Relaxed structures from a DFT study of an adatom of H on free-standing monolayer SnSe (puckered)

They can include metastable forms and reference structures, such as a clean host or a free molecule. Learned potentials proposed many of the starting structures, and made any amorphous part.

A slab (HSe50Sn50, charge +2, net moment 1 μB), relaxed in r2SCAN+rVV10:
101
Lattice="20.8404 0 0 0 22.4615 0 0 0 19" pbc="T T F"
Sn 0.026 0 7.548
Sn 16.646 0 7.548
Sn 4.201 4.536 7.536
Sn 12.471 4.537 7.535
Sn 0.084 4.647 7.524
Sn 16.588 4.648 7.523
Sn 0.009 9.038 7.476
Sn 4.185 9.02 7.48
Sn 8.335 9.008 7.492
Sn 12.486 9.02 7.479
Sn 16.666 9.037 7.475
Sn 0.004 13.503 7.473
Sn 4.178 13.507 7.483
Sn 8.336 13.503 7.479
Sn 12.494 13.506 7.482
Sn 16.669 13.503 7.472
Sn 0.009 17.979 7.531
Sn 4.181 18.004 7.548
Sn 12.491 18.004 7.547
Sn 16.664 17.979 7.53
Sn 8.336 0.048 7.602
Sn 4.177 0.076 7.614
Sn 12.495 0.076 7.612
Sn 8.336 4.523 7.551
Sn 8.336 18.04 7.574
Se 18.757 7.165 7.719
Se 2.095 11.638 7.707
Se 6.263 11.626 7.718
Se 10.409 11.625 7.717
Se 14.578 11.637 7.705
Se 18.757 11.625 7.706
Se 18.757 16.121 7.745
Se 6.261 2.641 7.815
Se 10.411 2.642 7.814
Se 2.084 2.683 7.786
Se 14.588 2.685 7.785
Se 18.756 2.75 7.756
Se 2.09 7.143 7.752
Se 6.25 7.131 7.751
Se 10.421 7.131 7.751
Se 14.582 7.143 7.751
Se 2.097 16.12 7.754
Se 14.576 16.12 7.753
Se 6.26 16.154 7.779
Se 10.413 16.154 7.778
Se 2.079 20.64 7.837
Se 6.236 20.643 7.833
Se 10.436 20.643 7.832
Se 14.593 20.64 7.835
Se 18.756 20.623 7.808
Sn 18.756 1.945 10.161
Se 4.162 4.9 10.217
Se 8.336 4.923 10.224
Se 12.511 4.901 10.215
Se 0.012 4.953 10.182
Se 16.661 4.954 10.181
Se 0.004 9.392 10.16
Se 4.173 9.396 10.158
Se 8.336 9.374 10.178
Se 12.5 9.396 10.157
Se 16.669 9.392 10.158
Se 0.002 13.853 10.16
Se 4.18 13.859 10.172
Se 8.337 13.865 10.167
Se 12.493 13.858 10.17
Se 16.67 13.853 10.159
Se 0.005 18.329 10.215
Se 16.666 18.329 10.214
Se 4.166 18.363 10.235
Se 12.507 18.363 10.234
Se 0.002 0.443 10.265
Se 8.337 0.4 10.275
Se 16.669 0.444 10.266
Se 4.143 0.466 10.281
Se 12.53 0.467 10.279
Se 8.337 18.395 10.256
Sn 2.084 6.814 10.438
Sn 6.262 6.8 10.429
Sn 10.41 6.8 10.429
Sn 14.588 6.816 10.436
Sn 18.756 6.829 10.394
Sn 2.09 11.274 10.38
Sn 6.254 11.265 10.392
Sn 10.418 11.265 10.391
Sn 14.583 11.274 10.378
Sn 18.756 11.273 10.38
Sn 2.089 15.722 10.427
Sn 6.259 15.73 10.446
Sn 10.415 15.73 10.445
Sn 14.583 15.722 10.425
Sn 18.756 15.719 10.419
Sn 6.264 2.295 10.505
Sn 10.409 2.295 10.504
Sn 2.158 2.447 10.469
Sn 14.514 2.448 10.468
Sn 2.105 20.176 10.505
Sn 14.568 20.176 10.503
Sn 18.756 20.164 10.486
Sn 6.258 20.263 10.51
Sn 10.415 20.263 10.51
H 18.756 2.953 11.528

A slab (HSe50Sn50, charge +1), relaxed in r2SCAN+rVV10:
101
Lattice="20.8404 0 0 0 22.4615 0 0 0 19" pbc="T T F"
Sn 8.337 0.037 7.527
Sn 4.177 0.066 7.542
Sn 12.496 0.067 7.543
Sn 4.2 4.539 7.497
Sn 8.336 4.529 7.517
Sn 12.47 4.54 7.498
Sn 0.087 4.655 7.496
Sn 16.585 4.658 7.498
Sn 0.004 9.041 7.506
Sn 4.182 9.023 7.511
Sn 8.334 9.01 7.524
Sn 12.487 9.025 7.512
Sn 16.668 9.042 7.508
Sn 0.004 13.492 7.512
Sn 4.177 13.495 7.52
Sn 8.335 13.492 7.52
Sn 12.495 13.495 7.52
Sn 16.668 13.493 7.512
Sn 0.007 17.96 7.512
Sn 4.178 17.985 7.525
Sn 8.337 18.02 7.546
Sn 12.494 17.986 7.526
Sn 16.665 17.96 7.512
Sn 0.025 22.452 7.495
Sn 16.647 22.452 7.495
Se 18.756 2.775 7.719
Se 2.079 2.697 7.762
Se 6.259 2.657 7.794
Se 10.413 2.657 7.794
Se 14.593 2.7 7.762
Se 6.248 7.142 7.788
Se 10.422 7.142 7.787
Se 2.085 7.155 7.792
Se 14.585 7.156 7.789
Se 18.756 7.179 7.772
Se 2.095 11.638 7.787
Se 6.262 11.625 7.791
Se 10.409 11.625 7.79
Se 14.577 11.637 7.787
Se 18.756 11.628 7.786
Se 2.096 16.115 7.793
Se 6.26 16.149 7.807
Se 10.414 16.149 7.808
Se 14.575 16.115 7.793
Se 18.756 16.115 7.79
Se 2.076 20.644 7.816
Se 6.234 20.647 7.807
Se 10.439 20.648 7.807
Se 14.596 20.645 7.82
Se 18.756 20.625 7.79
Sn 18.757 1.953 10.113
Se 0.003 0.449 10.207
Se 8.336 0.409 10.198
Se 4.143 0.469 10.208
Se 12.529 0.471 10.208
Se 16.669 0.452 10.206
Se 0.006 4.938 10.152
Se 4.157 4.895 10.176
Se 8.334 4.915 10.188
Se 12.512 4.897 10.177
Se 16.664 4.941 10.154
Se 0.005 9.394 10.178
Se 4.171 9.39 10.179
Se 8.336 9.368 10.198
Se 12.5 9.39 10.18
Se 16.666 9.392 10.18
Se 0.004 13.865 10.183
Se 4.183 13.874 10.192
Se 8.336 13.878 10.19
Se 12.489 13.873 10.192
Se 16.668 13.866 10.184
Se 0.005 18.348 10.185
Se 16.667 18.346 10.186
Se 4.168 18.381 10.201
Se 8.337 18.414 10.216
Se 12.504 18.38 10.202
Sn 2.161 2.439 10.434
Sn 14.509 2.443 10.433
Sn 18.756 6.804 10.439
Sn 6.265 2.29 10.469
Sn 10.407 2.291 10.468
Sn 2.079 6.792 10.467
Sn 6.259 6.779 10.456
Sn 10.409 6.779 10.456
Sn 14.59 6.795 10.465
Sn 6.253 11.246 10.464
Sn 10.417 11.247 10.462
Sn 2.089 11.257 10.458
Sn 14.582 11.257 10.458
Sn 18.756 11.256 10.457
Sn 2.09 15.722 10.463
Sn 6.259 15.735 10.474
Sn 10.413 15.735 10.475
Sn 14.582 15.722 10.463
Sn 18.756 15.719 10.462
Sn 2.105 20.187 10.476
Sn 14.568 20.185 10.479
Sn 18.756 20.175 10.459
Sn 6.258 20.272 10.475
Sn 10.415 20.272 10.475
H 18.757 2.926 11.505

A slab (HSe50Sn50, charge +1), relaxed in r2SCAN+rVV10:
101
Lattice="20.8404 0 0 0 22.4615 0 0 0 19" pbc="T T F"
Sn 16.634 4.558 7.835
Sn 20.816 22.417 7.784
Sn 8.339 0.019 7.899
Sn 12.501 0.019 7.884
Sn 16.664 0.065 7.915
Sn 4.169 4.506 7.912
Sn 8.36 4.533 7.892
Sn 12.499 4.514 7.866
Sn 0.005 4.56 7.943
Sn 4.164 9.007 7.899
Sn 8.324 8.991 7.876
Sn 12.496 9.026 7.863
Sn 16.666 9.019 7.865
Sn 20.838 9.013 7.883
Sn 0.006 13.482 7.883
Sn 4.167 13.492 7.895
Sn 8.32 13.5 7.893
Sn 12.479 13.49 7.879
Sn 16.67 13.49 7.88
Sn 0.005 17.959 7.897
Sn 4.167 17.992 7.91
Sn 8.323 18.012 7.911
Sn 12.497 18.002 7.9
Sn 16.658 17.955 7.884
Sn 4.172 0.109 7.972
Se 10.417 7.154 8.141
Se 14.576 7.163 8.143
Se 14.569 11.642 8.138
Se 6.27 2.672 8.197
Se 10.424 2.651 8.171
Se 14.581 2.652 8.151
Se 18.731 2.723 8.155
Se 2.089 7.143 8.18
Se 6.226 7.104 8.168
Se 18.75 7.149 8.155
Se 2.087 11.621 8.165
Se 6.253 11.633 8.168
Se 10.39 11.621 8.157
Se 18.76 11.625 8.154
Se 2.092 16.119 8.181
Se 6.234 16.141 8.191
Se 14.581 16.115 8.172
Se 18.753 16.113 8.162
Se 10.409 16.155 8.17
Se 10.418 20.609 8.172
Se 14.609 20.64 8.168
Se 18.758 20.623 8.195
Se 2.075 20.664 8.176
Se 6.221 20.663 8.209
Se 2.046 2.652 8.361
Se 0.026 0.718 10.442
Se 12.505 4.915 10.534
Se 16.651 4.928 10.514
Se 12.499 9.395 10.539
Se 16.658 9.404 10.534
Se 8.373 0.399 10.573
Se 12.51 0.393 10.557
Se 16.673 0.46 10.578
Se 4.165 4.91 10.587
Se 8.367 4.928 10.564
Se 20.816 4.952 10.605
Se 4.17 9.392 10.568
Se 8.313 9.359 10.552
Se 20.837 9.376 10.556
Se 0 13.862 10.556
Se 4.17 13.859 10.568
Se 8.333 13.89 10.566
Se 12.477 13.866 10.552
Se 16.665 13.856 10.554
Se 0.003 18.339 10.571
Se 4.144 18.403 10.589
Se 8.324 18.381 10.583
Se 12.521 18.385 10.571
Se 16.657 18.352 10.569
Se 4.224 0.493 10.652
Sn 10.45 2.27 10.839
Sn 14.56 2.289 10.826
Sn 18.579 2.5 10.82
Sn 6.337 6.815 10.834
Sn 10.451 6.794 10.816
Sn 14.551 6.8 10.81
Sn 18.731 6.823 10.83
Sn 10.409 11.238 10.823
Sn 2.083 11.253 10.836
Sn 6.245 11.256 10.836
Sn 14.581 11.269 10.81
Sn 18.746 11.254 10.824
Sn 2.084 15.715 10.849
Sn 14.565 15.702 10.838
Sn 18.757 15.711 10.831
Sn 10.408 15.754 10.837
Sn 18.71 20.109 10.831
Sn 2.096 20.223 10.83
Sn 10.423 20.236 10.844
Sn 14.567 20.269 10.834
Sn 6.367 2.3 10.87
Sn 2.057 6.829 10.85
Sn 6.25 15.73 10.854
Sn 6.267 20.255 10.87
Sn 2.431 2.576 11.022
H 20.216 22.08 11.216

A slab (HSe50Sn50, charge +1), relaxed in r2SCAN+rVV10:
101
Lattice="20.8404 0 0 0 22.4615 0 0 0 19" pbc="T T F"
H 19.558 21.401 7.852
Sn 16.566 17.802 7.989
Sn 4.319 0.092 8.149
Sn 12.454 0.052 8.128
Sn 16.501 0.154 8.095
Sn 0 13.475 8.125
Sn 4.161 13.486 8.15
Sn 16.671 13.463 8.136
Sn 0.007 17.98 8.068
Sn 4.179 17.999 8.112
Sn 8.332 17.981 8.138
Sn 12.465 17.954 8.116
Sn 8.373 0.026 8.15
Sn 0.398 0.453 8.18
Sn 8.404 4.582 8.199
Sn 12.493 4.551 8.18
Sn 16.656 4.57 8.167
Sn 20.797 4.602 8.174
Sn 4.328 4.655 8.217
Sn -0.001 9.017 8.178
Sn 4.143 9.025 8.19
Sn 8.343 9.009 8.211
Sn 12.516 9.036 8.193
Sn 16.67 9.01 8.177
Sn 12.474 13.449 8.167
Sn 8.312 13.479 8.16
Se 18.767 16.114 8.333
Se 18.452 20.47 8.278
Se 14.543 20.674 8.345
Se 2.074 2.655 8.43
Se 14.577 2.673 8.435
Se 18.751 2.714 8.404
Se 2.082 11.613 8.431
Se 14.587 11.615 8.434
Se 18.757 11.618 8.43
Se 14.508 16.017 8.418
Se 2.077 16.137 8.376
Se 6.233 16.128 8.398
Se 10.409 16.105 8.413
Se 6.299 20.62 8.422
Se 10.418 20.607 8.407
Se 2.165 20.788 8.354
Se 6.31 2.738 8.459
Se 10.427 2.687 8.465
Se 6.201 7.096 8.462
Se 18.76 7.13 8.45
Se 2.081 7.158 8.467
Se 10.43 7.172 8.474
Se 14.582 7.161 8.463
Se 6.239 11.626 8.453
Se 10.365 11.58 8.452
Se 16.671 18.39 10.633
Se 0.015 18.456 10.718
Se 8.354 0.407 10.821
Se 12.497 0.4 10.807
Se 16.66 0.425 10.764
Se 20.819 0.414 10.806
Se 4.222 0.458 10.829
Se 0 4.897 10.847
Se 16.662 4.902 10.842
Se 16.681 9.387 10.845
Se 20.834 9.387 10.847
Se 12.475 13.837 10.837
Se 4.143 13.896 10.814
Se 8.315 13.902 10.824
Se 16.684 13.897 10.8
Se 20.829 13.902 10.786
Se 4.151 18.407 10.773
Se 8.341 18.355 10.809
Se 12.52 18.373 10.773
Se 4.132 4.858 10.879
Se 8.357 4.94 10.878
Se 12.512 4.904 10.851
Se 8.285 9.344 10.878
Se 4.155 9.398 10.859
Se 12.503 9.415 10.867
Sn 18.753 15.773 11.021
Sn 14.596 20.242 11.01
Sn 2.114 20.316 11.019
Sn 18.761 20.258 11
Sn 2.145 2.305 11.129
Sn 6.317 2.305 11.129
Sn 10.437 2.264 11.129
Sn 14.57 2.273 11.106
Sn 18.732 2.303 11.066
Sn 2.067 6.771 11.134
Sn 6.264 6.767 11.145
Sn 10.45 6.788 11.148
Sn 14.591 6.771 11.132
Sn 18.747 6.769 11.125
Sn 10.394 11.237 11.126
Sn 2.07 11.265 11.107
Sn 6.227 11.255 11.126
Sn 14.6 11.261 11.111
Sn 18.759 11.258 11.106
Sn 10.403 15.741 11.09
Sn 14.561 15.703 11.097
Sn 2.072 15.765 11.052
Sn 6.232 15.764 11.074
Sn 6.27 20.227 11.09
Sn 10.431 20.222 11.079

A slab (HSe50Sn50, net moment 1 μB), relaxed in r2SCAN+rVV10:
101
Lattice="20.8404 0 0 0 22.4615 0 0 0 19" pbc="T T F"
Se 18.756 2.662 7.147
Sn 16.689 4.485 7.138
Sn 20.823 4.485 7.136
Sn 4.156 0.026 7.331
Sn 8.336 0.012 7.34
Sn 12.516 0.027 7.331
Sn 16.703 0.07 7.324
Sn 20.81 0.07 7.322
Sn 4.166 4.507 7.276
Sn 8.336 4.522 7.311
Sn 12.506 4.507 7.277
Sn 4.158 9.02 7.337
Sn 8.336 9.021 7.333
Sn 12.514 9.02 7.337
Sn 16.674 9.015 7.289
Sn 20.838 9.015 7.288
Sn 0.002 13.52 7.352
Sn 4.17 13.519 7.371
Sn 8.336 13.515 7.396
Sn 12.503 13.519 7.371
Sn 16.67 13.52 7.352
Sn 0.003 18.005 7.359
Sn 4.166 18.014 7.386
Sn 8.336 18.021 7.391
Sn 12.507 18.015 7.386
Sn 16.67 18.005 7.359
Se 2.088 2.636 7.521
Se 14.584 2.636 7.522
Se 18.756 7.142 7.509
Se 2.078 7.152 7.545
Se 14.594 7.151 7.547
Se 6.254 2.656 7.571
Se 10.419 2.656 7.571
Se 6.249 7.156 7.565
Se 10.424 7.156 7.566
Se 6.255 11.644 7.626
Se 10.418 11.645 7.626
Se 2.089 11.652 7.602
Se 14.584 11.653 7.602
Se 18.756 11.655 7.588
Se 2.089 16.139 7.633
Se 14.584 16.139 7.633
Se 18.756 16.14 7.619
Se 6.249 20.618 7.624
Se 10.423 20.618 7.624
Se 18.756 20.635 7.597
Se 2.056 20.654 7.62
Se 14.616 20.654 7.62
Se 6.248 16.151 7.65
Se 10.425 16.151 7.65
Se 16.746 4.788 9.841
Se 20.767 4.789 9.839
Se 4.149 4.9 9.943
Se 12.524 4.9 9.944
Se 4.155 0.434 9.991
Se 8.336 0.426 10.001
Se 12.517 0.434 9.992
Se 16.729 0.505 9.998
Se 20.784 0.506 9.997
Se 8.336 4.911 9.975
Se 4.147 9.363 10.01
Se 8.336 9.37 10.008
Se 12.525 9.363 10.011
Se 16.681 9.374 9.96
Se 20.832 9.374 9.959
Se 4.167 13.881 10.04
Se 12.506 13.881 10.041
Se 16.675 13.884 10.021
Se 20.838 13.883 10.021
Se 16.676 18.391 10.024
Se 20.837 18.391 10.024
Sn 18.756 2.33 10.093
Se 8.336 13.888 10.064
Se 4.15 18.41 10.053
Se 8.336 18.4 10.058
Se 12.523 18.41 10.053
Sn 2.079 2.332 10.205
Sn 6.246 2.287 10.24
Sn 10.426 2.287 10.241
Sn 14.592 2.331 10.206
Sn 2.025 6.701 10.192
Sn 14.647 6.7 10.194
Sn 18.756 6.696 10.167
Sn 6.244 6.768 10.227
Sn 10.429 6.768 10.227
Sn 18.756 11.237 10.248
Sn 2.065 11.236 10.261
Sn 6.238 11.227 10.283
Sn 10.435 11.227 10.283
Sn 14.608 11.236 10.262
Sn 2.079 15.745 10.296
Sn 6.249 15.749 10.311
Sn 10.424 15.75 10.311
Sn 14.593 15.745 10.296
Sn 18.757 15.751 10.284
Sn 2.074 20.264 10.282
Sn 6.249 20.27 10.293
Sn 10.423 20.27 10.293
Sn 14.599 20.264 10.282
Sn 18.757 20.261 10.266
H 18.759 2.497 11.864

A slab (HSe50Sn50, net moment 1 μB), relaxed in r2SCAN+rVV10:
101
Lattice="20.8404 0 0 0 22.4615 0 0 0 19" pbc="T T F"
H 18.756 20.617 7.109
Sn 0.084 0.09 8.484
Sn 16.589 0.087 8.483
Sn 16.702 18.009 8.535
Sn 20.812 18.01 8.535
Sn 4.19 0.03 8.554
Sn 8.337 0.033 8.569
Sn 12.484 0.028 8.552
Sn -0.001 4.533 8.558
Sn 4.175 4.529 8.584
Sn 8.338 4.531 8.581
Sn 12.501 4.528 8.582
Sn 16.675 4.533 8.557
Sn 0.002 9.019 8.584
Sn 4.168 9.018 8.589
Sn 8.338 9.014 8.597
Sn 12.506 9.017 8.588
Sn 16.673 9.019 8.583
Sn 0.002 13.508 8.58
Sn 4.164 13.509 8.585
Sn 8.337 13.51 8.585
Sn 12.51 13.508 8.584
Sn 16.673 13.508 8.581
Sn 4.161 17.995 8.564
Sn 8.337 17.991 8.573
Sn 12.513 17.994 8.563
Se 18.757 20.658 8.609
Se 2.079 2.656 8.82
Se 6.254 2.664 8.833
Se 10.421 2.663 8.832
Se 14.595 2.654 8.82
Se 18.757 2.659 8.793
Se 6.251 7.146 8.846
Se 10.424 7.145 8.846
Se 18.758 7.149 8.835
Se 2.085 7.152 8.841
Se 14.589 7.152 8.84
Se 2.084 11.639 8.847
Se 6.25 11.646 8.846
Se 10.424 11.646 8.845
Se 14.591 11.639 8.846
Se 18.758 11.644 8.844
Se 6.249 16.133 8.836
Se 10.425 16.132 8.836
Se 18.758 16.131 8.834
Se 2.062 16.157 8.844
Se 14.612 16.155 8.843
Se 2.099 20.635 8.802
Se 6.26 20.625 8.825
Se 10.414 20.625 8.824
Se 14.575 20.632 8.802
Se 16.71 0.348 11.143
Se 20.804 0.35 11.143
Se 4.163 0.408 11.22
Se 8.337 0.414 11.235
Se 12.512 0.406 11.218
Se 4.158 4.887 11.25
Se 8.338 4.896 11.249
Se 12.517 4.886 11.248
Se 16.677 4.89 11.224
Se 20.837 4.89 11.225
Se -0.001 9.393 11.25
Se 16.676 9.393 11.249
Se 4.155 13.904 11.246
Se 12.52 13.903 11.246
Se 16.678 13.898 11.244
Se 20.838 13.898 11.244
Se 4.154 18.395 11.226
Se 8.337 18.384 11.237
Se 12.519 18.393 11.225
Se 16.71 18.406 11.201
Se 20.805 18.407 11.201
Se 4.169 9.395 11.255
Se 8.337 9.395 11.262
Se 12.506 9.394 11.254
Se 8.337 13.898 11.25
Sn 2.046 2.233 11.482
Sn 14.628 2.231 11.483
Sn 18.756 2.234 11.451
Sn 6.247 2.274 11.498
Sn 10.428 2.274 11.496
Sn 2.076 6.757 11.504
Sn 6.246 6.756 11.511
Sn 10.43 6.755 11.511
Sn 14.598 6.756 11.503
Sn 18.757 6.756 11.498
Sn 2.082 11.26 11.513
Sn 6.251 11.262 11.511
Sn 10.424 11.262 11.51
Sn 14.592 11.259 11.512
Sn 18.758 11.261 11.51
Sn 2.067 15.771 11.516
Sn 6.246 15.759 11.503
Sn 10.428 15.759 11.503
Sn 14.607 15.77 11.515
Sn 18.757 15.772 11.511
Sn 6.247 20.246 11.492
Sn 10.427 20.245 11.492
Sn 2.055 20.257 11.474
Sn 14.618 20.255 11.475
Sn 18.757 20.142 11.891

A slab (HSe50Sn50, net moment 1 μB), relaxed in r2SCAN+rVV10:
101
Lattice="20.8404 0 0 0 22.4615 0 0 0 19" pbc="T T F"
Sn 4.136 8.979 7.947
Sn 8.308 9.001 7.906
Sn 12.469 9.046 7.878
Sn 16.67 9.019 7.926
Sn 0.004 13.512 7.918
Sn 4.159 13.504 7.889
Sn 8.315 13.504 7.856
Sn 12.503 13.495 7.872
Sn 16.688 13.515 7.91
Sn 4.199 17.979 7.897
Sn 8.361 17.982 7.894
Sn 12.526 18.017 7.932
Sn 4.203 0.035 8.007
Sn 8.354 0.048 7.977
Sn 12.521 0.05 7.994
Sn 4.141 4.506 8.034
Sn 8.332 4.53 7.966
Sn 12.5 4.541 7.975
Sn 16.653 4.553 8.003
Sn 0.003 8.996 7.955
Sn 0.004 18.037 7.987
Sn 16.686 18.033 7.981
Sn 16.689 0.09 8.092
Sn 20.806 4.499 8.113
Se 6.231 11.639 8.142
Se 10.421 11.629 8.12
Se 14.604 11.649 8.145
Se 6.299 16.091 8.117
Se 10.452 16.14 8.146
Sn 0.06 0.02 8.185
Se 10.423 2.67 8.244
Se 6.226 7.124 8.212
Se 18.758 7.15 8.24
Se 10.403 7.159 8.183
Se 14.566 7.182 8.174
Se 2.078 11.642 8.177
Se 18.767 11.645 8.178
Se 2.076 16.159 8.18
Se 14.61 16.152 8.178
Se 18.764 16.161 8.211
Se 2.147 20.582 8.213
Se 6.275 20.636 8.221
Se 10.438 20.643 8.216
Se 6.253 2.664 8.261
Se 14.584 2.682 8.295
Se 2.063 7.112 8.268
Se 14.61 20.66 8.277
Se 18.764 20.666 8.331
Se 2.062 2.631 8.353
Se 18.713 2.665 8.453
Se 12.489 9.434 10.541
Se 8.354 13.864 10.518
Se 12.509 13.873 10.539
Se 8.357 0.408 10.647
Se 8.336 4.934 10.628
Se 12.48 4.964 10.63
Se 0.002 9.418 10.614
Se 4.167 9.414 10.6
Se 8.319 9.422 10.562
Se 16.664 9.431 10.586
Se 0.008 13.893 10.584
Se 4.174 13.894 10.552
Se 16.675 13.885 10.579
Se 4.267 18.269 10.56
Se 8.37 18.34 10.568
Se 12.506 18.357 10.606
Se 4.24 0.398 10.689
Se 12.482 0.416 10.666
Se 4.164 4.91 10.695
Se 16.597 5.046 10.653
Se 0.016 18.373 10.669
Se 16.664 18.359 10.658
Se 16.606 0.441 10.772
Se 20.802 4.936 10.761
Sn 2.089 11.284 10.848
Sn 6.244 11.288 10.817
Sn 10.393 11.302 10.794
Sn 14.571 11.296 10.817
Sn 18.753 11.288 10.847
Sn 10.42 15.724 10.811
Sn 14.585 15.743 10.838
Sn 2.099 15.754 10.844
Sn 6.257 15.758 10.794
Se 0.313 0.093 10.885
Sn 6.3 2.284 10.926
Sn 10.411 2.294 10.91
Sn 2.066 6.781 10.946
Sn 6.247 6.79 10.886
Sn 10.4 6.819 10.86
Sn 14.503 6.903 10.851
Sn 18.739 6.857 10.918
Sn 18.759 15.745 10.868
Sn 2.15 20.183 10.889
Sn 6.289 20.171 10.874
Sn 10.428 20.221 10.873
Sn 14.574 20.22 10.928
Sn 2.19 2.227 11.008
Sn 14.518 2.297 10.963
Sn 18.76 20.209 10.974
H 19.898 1.333 11.144
Sn 18.393 2.54 11.109

A slab (HSe50Sn50, net moment 1 μB), relaxed in r2SCAN+rVV10:
101
Lattice="20.8404 0 0 0 22.4615 0 0 0 19" pbc="T T F"
Se 18.756 2.668 7.146
Sn 16.688 4.491 7.139
Sn 20.824 4.491 7.139
Sn 4.156 0.034 7.331
Sn 8.336 0.021 7.339
Sn 12.516 0.034 7.331
Sn 16.703 0.076 7.323
Sn 20.809 0.076 7.323
Sn 4.166 4.514 7.274
Sn 8.336 4.529 7.308
Sn 12.506 4.514 7.274
Sn 4.157 9.028 7.336
Sn 8.336 9.029 7.33
Sn 12.514 9.028 7.336
Sn 16.674 9.022 7.287
Sn 20.838 9.022 7.287
Sn 0.002 13.527 7.354
Sn 4.169 13.526 7.371
Sn 8.336 13.523 7.397
Sn 12.502 13.526 7.372
Sn 16.67 13.527 7.354
Sn 0.003 18.011 7.361
Sn 4.165 18.022 7.387
Sn 8.336 18.029 7.392
Sn 12.506 18.022 7.388
Sn 16.669 18.011 7.361
Se 2.088 2.643 7.525
Se 14.584 2.643 7.525
Se 18.756 7.15 7.511
Se 2.077 7.158 7.546
Se 14.594 7.159 7.546
Se 6.253 2.663 7.568
Se 10.418 2.663 7.568
Se 6.248 7.164 7.564
Se 10.423 7.164 7.564
Se 2.088 11.66 7.604
Se 6.254 11.653 7.626
Se 10.417 11.653 7.626
Se 14.583 11.66 7.604
Se 18.756 11.663 7.591
Se 2.089 16.146 7.636
Se 14.583 16.146 7.636
Se 18.756 16.147 7.622
Se 6.249 20.626 7.624
Se 10.422 20.626 7.624
Se 18.756 20.641 7.6
Se 2.055 20.661 7.62
Se 14.616 20.661 7.62
Se 6.247 16.16 7.651
Se 10.424 16.16 7.651
Se 16.747 4.794 9.843
Se 20.765 4.794 9.843
Se 4.149 4.907 9.941
Se 12.523 4.908 9.941
Se 4.155 0.442 9.99
Se 8.336 0.436 9.999
Se 12.517 0.442 9.991
Se 16.728 0.512 9.997
Se 20.783 0.512 9.997
Se 8.336 4.918 9.972
Se 4.147 9.369 10.01
Se 8.336 9.376 10.005
Se 12.525 9.369 10.01
Se 16.68 9.38 9.959
Se 20.831 9.38 9.959
Se 4.167 13.888 10.041
Se 12.504 13.888 10.041
Se 16.674 13.89 10.023
Se 20.838 13.89 10.023
Se 16.675 18.398 10.026
Se 20.837 18.398 10.026
Sn 18.756 2.337 10.092
Se 8.336 13.896 10.065
Se 4.149 18.42 10.054
Se 8.336 18.41 10.058
Se 12.522 18.42 10.054
Sn 2.079 2.337 10.208
Sn 6.246 2.297 10.239
Sn 10.426 2.297 10.239
Sn 14.592 2.338 10.208
Sn 2.024 6.706 10.193
Sn 14.648 6.706 10.193
Sn 18.756 6.705 10.169
Sn 6.243 6.775 10.226
Sn 10.429 6.775 10.226
Sn 18.756 11.242 10.25
Sn 2.064 11.241 10.263
Sn 6.237 11.232 10.283
Sn 10.435 11.232 10.283
Sn 14.608 11.241 10.263
Sn 2.079 15.751 10.298
Sn 6.248 15.757 10.312
Sn 10.423 15.757 10.312
Sn 14.592 15.751 10.299
Sn 18.756 15.757 10.286
Sn 2.072 20.274 10.283
Sn 6.249 20.28 10.293
Sn 10.423 20.28 10.294
Sn 14.599 20.274 10.283
Sn 18.756 20.265 10.269
H 18.756 2.516 11.861

A slab (HSe50Sn50, charge +1), relaxed in HSE06:
101
Lattice="20.9809 0 0 0 22.5508 0 0 0 19" pbc="T T F"
Sn 4.23 4.566 7.544
Sn 12.556 4.567 7.544
Sn 0.007 9.086 7.544
Sn 4.213 9.069 7.546
Sn 12.572 9.069 7.546
Sn 16.779 9.086 7.544
Sn 0.006 13.556 7.55
Sn 16.78 13.556 7.55
Sn 0.026 22.54 7.53
Sn 16.759 22.539 7.529
Sn 8.393 0.047 7.574
Sn 4.206 0.075 7.591
Sn 12.58 0.075 7.591
Sn 8.393 4.552 7.555
Sn 0.087 4.675 7.551
Sn 16.699 4.676 7.551
Sn 8.392 9.055 7.56
Sn 4.208 13.56 7.558
Sn 8.393 13.556 7.555
Sn 12.578 13.56 7.559
Sn 0.008 18.036 7.554
Sn 16.777 18.036 7.554
Sn 4.208 18.066 7.57
Sn 8.393 18.106 7.589
Sn 12.577 18.066 7.57
Se 2.095 2.715 7.745
Se 14.69 2.715 7.745
Se 18.883 2.777 7.737
Se 18.883 7.217 7.741
Se 6.302 2.672 7.771
Se 10.483 2.672 7.771
Se 2.104 7.191 7.759
Se 6.292 7.177 7.757
Se 10.493 7.177 7.757
Se 14.681 7.192 7.759
Se 2.112 11.695 7.757
Se 6.308 11.681 7.763
Se 10.477 11.681 7.763
Se 14.674 11.694 7.757
Se 18.884 11.682 7.754
Se 2.113 16.184 7.769
Se 6.303 16.225 7.788
Se 10.483 16.224 7.788
Se 14.672 16.183 7.769
Se 18.883 16.184 7.766
Se 2.09 20.73 7.804
Se 6.275 20.736 7.79
Se 10.51 20.736 7.791
Se 14.695 20.729 7.805
Se 18.883 20.704 7.771
Sn 18.883 1.931 10.115
Se 8.393 0.415 10.243
Se 16.792 0.448 10.243
Se 20.974 0.448 10.244
Se 4.188 4.92 10.221
Se 8.393 4.945 10.225
Se 12.598 4.92 10.221
Se 0.018 4.985 10.2
Se 16.767 4.986 10.2
Se 0.008 9.44 10.215
Se 4.204 9.439 10.212
Se 8.393 9.41 10.234
Se 12.582 9.44 10.212
Se 16.778 9.439 10.215
Se 0.005 13.925 10.221
Se 4.214 13.934 10.23
Se 8.393 13.941 10.226
Se 12.571 13.933 10.231
Se 16.781 13.924 10.221
Se 0.008 18.419 10.228
Se 16.777 18.418 10.228
Se 4.195 18.458 10.246
Se 12.59 18.457 10.246
Se 4.173 0.484 10.254
Se 12.613 0.485 10.254
Se 8.393 18.498 10.259
Sn 6.307 2.311 10.446
Sn 10.479 2.311 10.446
Sn 2.178 2.464 10.414
Sn 14.607 2.464 10.414
Sn 2.1 6.838 10.437
Sn 6.306 6.817 10.425
Sn 10.479 6.817 10.425
Sn 14.685 6.84 10.436
Sn 18.883 6.854 10.408
Sn 2.106 11.313 10.427
Sn 6.297 11.3 10.434
Sn 10.488 11.3 10.433
Sn 14.68 11.313 10.427
Sn 18.884 11.312 10.424
Sn 2.105 15.791 10.438
Sn 14.681 15.791 10.438
Sn 18.883 15.785 10.436
Sn 18.883 20.254 10.441
Sn 6.302 15.804 10.453
Sn 10.484 15.804 10.453
Sn 2.118 20.266 10.463
Sn 14.667 20.265 10.464
Sn 6.301 20.363 10.457
Sn 10.484 20.363 10.457
H 18.882 2.952 11.471
